Relaxed surfaces of Mg2LuBiO6 (R3)

Miller indices refer to the conventional cell with roughly a = 5.4 Å, c = 14.5 Å. A slab's termination, or an adsorbate's site, needn't be the most stable one. Unless it was free, the lattice is the bulk crystal's, which may come from another functional.

A (11-20) slab (3 Bi, 3 Lu, 6 Mg and 18 O atoms), relaxed in r2SCAN with the first 10 atoms held:
30
Lattice="5.7189 0 0 0.6769 7.8155 0 0 0 22.7646" pbc="T T F"
O 0.22 2.007 9.145
O 4.201 4.701 9.386
O 2.663 7.086 9.357
Bi 1.837 1.185 10.191
Mg 4.345 2.803 10.191
Lu 2.075 5.028 10.191
Mg 4.66 6.696 10.191
O 3.822 0.783 10.894
O 2.342 3.077 11.064
O 6.2 5.961 11.299
O 3.784 6.28 6.526
O 0.925 0.805 6.773
O 5.157 3.175 6.787
Lu 4.701 1.037 7.469
Mg 1.375 2.649 7.483
Bi 5.033 5.078 7.549
Mg 2.09 6.845 7.456
O 1.403 4.742 7.94
O 5.672 6.943 8.423
O 2.998 2.026 8.592
O 5.451 3.177 11.813
O 3.265 5.793 11.902
O 1.085 0.823 12.283
Lu 4.651 1.271 12.802
Mg 1.826 3.138 12.931
Bi 4.907 4.918 12.904
Mg 1.542 6.609 12.856
O 5.317 7.07 13.567
O 3.691 3.139 13.693
O 1.05 4.725 13.759

A (11-20) slab (3 Bi, 3 Lu, 6 Mg and 18 O atoms), relaxed in r2SCAN with the first 10 atoms held:
30
Lattice="5.7189 0 0 0.6769 7.8155 0 0 0 22.7646" pbc="T T F"
O 1.05 4.725 6.516
O 3.691 3.139 6.582
O 5.317 7.07 6.708
Mg 1.826 3.138 7.344
Bi 4.907 4.918 7.371
Mg 1.542 6.609 7.419
Lu 4.651 1.271 7.473
O 1.085 0.823 7.992
O 3.265 5.793 8.373
O 5.451 3.177 8.462
O 6.149 5.879 8.966
O 3.807 0.826 9.322
O 2.41 3.143 9.285
Mg 4.63 6.692 9.934
Bi 1.805 1.246 10.002
Mg 4.332 2.842 10.141
Lu 1.972 5.091 10.195
O 2.746 7.122 10.787
O 4.164 4.744 10.857
O 5.87 1.954 11.086
O 2.925 1.977 11.704
O 5.812 6.888 11.653
O 1.443 4.746 12.381
Lu 4.563 0.853 12.743
Bi 5.052 5.138 12.663
Mg 2.12 6.952 12.722
Mg 1.262 2.602 12.772
O 5.082 3.248 13.437
O 0.775 0.792 13.506
O 3.961 6.664 13.538

A (11-20) slab with H added as an adsorbate (3 Bi, 1 H, 3 Lu, 6 Mg and 18 O atoms, net moment 1 μB), relaxed in r2SCAN with the first 10 atoms held:
31
Lattice="5.7189 0 0 0.6769 7.8155 0 0 0 22.7646" pbc="T T F"
O 1.05 4.725 6.516
O 3.691 3.139 6.582
O 5.317 7.07 6.708
Mg 1.826 3.138 7.344
Bi 4.907 4.918 7.371
Mg 1.542 6.609 7.419
Lu 4.651 1.271 7.473
O 1.085 0.823 7.992
O 3.265 5.793 8.373
O 5.451 3.177 8.462
O 6.154 5.877 8.973
O 3.82 0.827 9.339
O 2.429 3.136 9.278
Bi 1.804 1.234 9.969
Mg 4.671 6.684 10.001
Mg 4.358 2.88 10.162
Lu 1.993 5.071 10.184
O 2.735 7.125 10.752
O 4.178 4.774 10.906
O 5.878 1.898 11.106
O 2.849 1.99 11.709
O 5.814 6.977 11.728
O 1.428 4.762 12.354
Mg 2.011 6.9 12.615
Lu 4.398 0.907 12.729
Mg 1.194 2.726 12.664
Bi 4.958 5.183 12.805
O 5.047 3.064 13.382
O 3.808 7.028 13.523
O 0.763 0.756 13.643
H 1.015 0.709 14.57

A (11-20) slab with H added as an adsorbate (3 Bi, 1 H, 3 Lu, 6 Mg and 18 O atoms, net moment 1 μB), relaxed in r2SCAN with the first 10 atoms held:
31
Lattice="5.7189 0 0 0.6769 7.8155 0 0 0 22.7646" pbc="T T F"
O 3.784 6.28 6.516
O 0.925 0.805 6.762
O 5.157 3.175 6.777
Mg 2.09 6.845 7.446
Lu 4.701 1.037 7.458
Mg 1.375 2.649 7.472
Bi 5.033 5.078 7.539
O 1.403 4.742 7.929
O 5.672 6.943 8.412
O 2.998 2.026 8.581
O 0.191 1.987 9.137
O 4.186 4.75 9.384
O 2.697 7.119 9.399
Mg 4.332 2.855 10.059
Lu 1.937 5.132 10.104
Bi 1.84 1.235 10.211
Mg 4.62 6.679 10.245
O 3.823 0.787 10.916
O 2.438 3.178 10.912
O 6.099 5.967 11.351
O 5.48 3.15 11.754
O 3.24 5.863 11.839
O 1.152 0.878 12.198
Lu 4.696 1.334 12.73
Mg 1.786 3.093 12.779
Mg 1.593 6.569 12.821
Bi 4.803 4.735 12.928
O 3.574 2.893 13.615
O 1.098 4.711 13.718
O 5.942 7.501 14.012
H 5.818 7.201 14.912

A (11-20) slab with H added as an adsorbate (3 Bi, 1 H, 3 Lu, 6 Mg and 18 O atoms, net moment 1 μB), relaxed in r2SCAN with the first 10 atoms held:
31
Lattice="5.7189 0 0 0.6769 7.8155 0 0 0 22.7646" pbc="T T F"
O 1.05 4.725 6.516
O 3.691 3.139 6.582
O 5.317 7.07 6.708
Mg 1.826 3.138 7.344
Bi 4.907 4.918 7.371
Mg 1.542 6.609 7.419
Lu 4.651 1.271 7.473
O 1.085 0.823 7.992
O 3.265 5.793 8.373
O 5.451 3.177 8.462
O 6.161 5.883 9.002
O 2.442 3.133 9.246
O 3.81 0.793 9.333
Bi 1.815 1.246 9.955
Mg 4.651 6.662 10.033
Mg 4.358 2.866 10.139
Lu 2 5.043 10.201
O 2.688 7.131 10.797
O 4.189 4.738 10.903
O 0.169 1.914 11.05
O 2.891 2.047 11.658
O 5.673 6.953 11.858
O 1.348 4.688 12.318
Mg 1.889 7.114 12.615
Mg 1.242 2.635 12.686
Lu 4.404 0.98 12.786
Bi 4.987 5.056 12.814
O 5.125 2.938 13.514
O 0.661 0.937 13.632
O 3.61 7.4 13.737
H 3.142 7.789 14.487

A (11-20) slab with H added as an adsorbate (3 Bi, 1 H, 3 Lu, 6 Mg and 18 O atoms, net moment 1 μB), relaxed in r2SCAN with the first 10 atoms held:
31
Lattice="5.7189 0 0 0.6769 7.8155 0 0 0 22.7646" pbc="T T F"
O 3.784 6.28 6.516
O 0.925 0.805 6.762
O 5.157 3.175 6.777
Mg 2.09 6.845 7.446
Lu 4.701 1.037 7.458
Mg 1.375 2.649 7.472
Bi 5.033 5.078 7.539
O 1.403 4.742 7.929
O 5.672 6.943 8.412
O 2.998 2.026 8.581
O 0.188 2.008 9.164
O 4.225 4.692 9.397
O 2.73 7.077 9.352
Lu 2.066 5.058 10.086
Bi 1.843 1.182 10.164
Mg 4.366 2.821 10.21
Mg 4.672 6.66 10.208
O 3.831 0.769 10.863
O 2.398 3.106 10.981
O 6.178 5.862 11.26
O 3.38 5.961 11.778
O 1.057 0.794 12.08
O 5.281 3.076 12.11
Mg 1.739 6.625 12.745
Lu 4.542 1.121 12.779
Mg 1.557 2.919 12.757
Bi 5.067 5.135 12.984
O 1.36 4.71 13.574
O 5.703 7.119 13.672
O 2.946 2.059 13.92
H 2.976 2.382 14.822

A (11-20) slab (3 Bi, 3 Lu, 6 Mg and 18 O atoms), relaxed in r2SCAN with the first 10 atoms held:
30
Lattice="5.7189 0 0 0.6769 7.8155 0 0 0 22.7646" pbc="T T F"
O 3.784 6.28 6.516
O 0.925 0.805 6.762
O 5.157 3.175 6.777
Mg 2.09 6.845 7.446
Lu 4.701 1.037 7.458
Mg 1.375 2.649 7.472
Bi 5.033 5.078 7.539
O 1.403 4.742 7.929
O 5.672 6.943 8.412
O 2.998 2.026 8.581
O 0.199 1.983 9.148
O 4.184 4.731 9.374
O 2.72 7.109 9.418
Mg 4.364 2.838 10.11
Lu 1.999 5.075 10.055
Bi 1.839 1.228 10.237
Mg 4.654 6.708 10.224
O 3.83 0.815 10.935
O 2.444 3.138 10.944
O 6.128 5.857 11.228
O 5.495 3.17 11.788
O 3.214 5.765 11.882
O 1.079 0.808 12.232
Lu 4.662 1.309 12.801
Mg 1.831 3.258 12.81
Mg 1.499 6.588 12.787
Bi 4.867 4.91 12.87
O 5.312 7.083 13.485
O 3.664 3.179 13.635
O 1.005 4.751 13.741
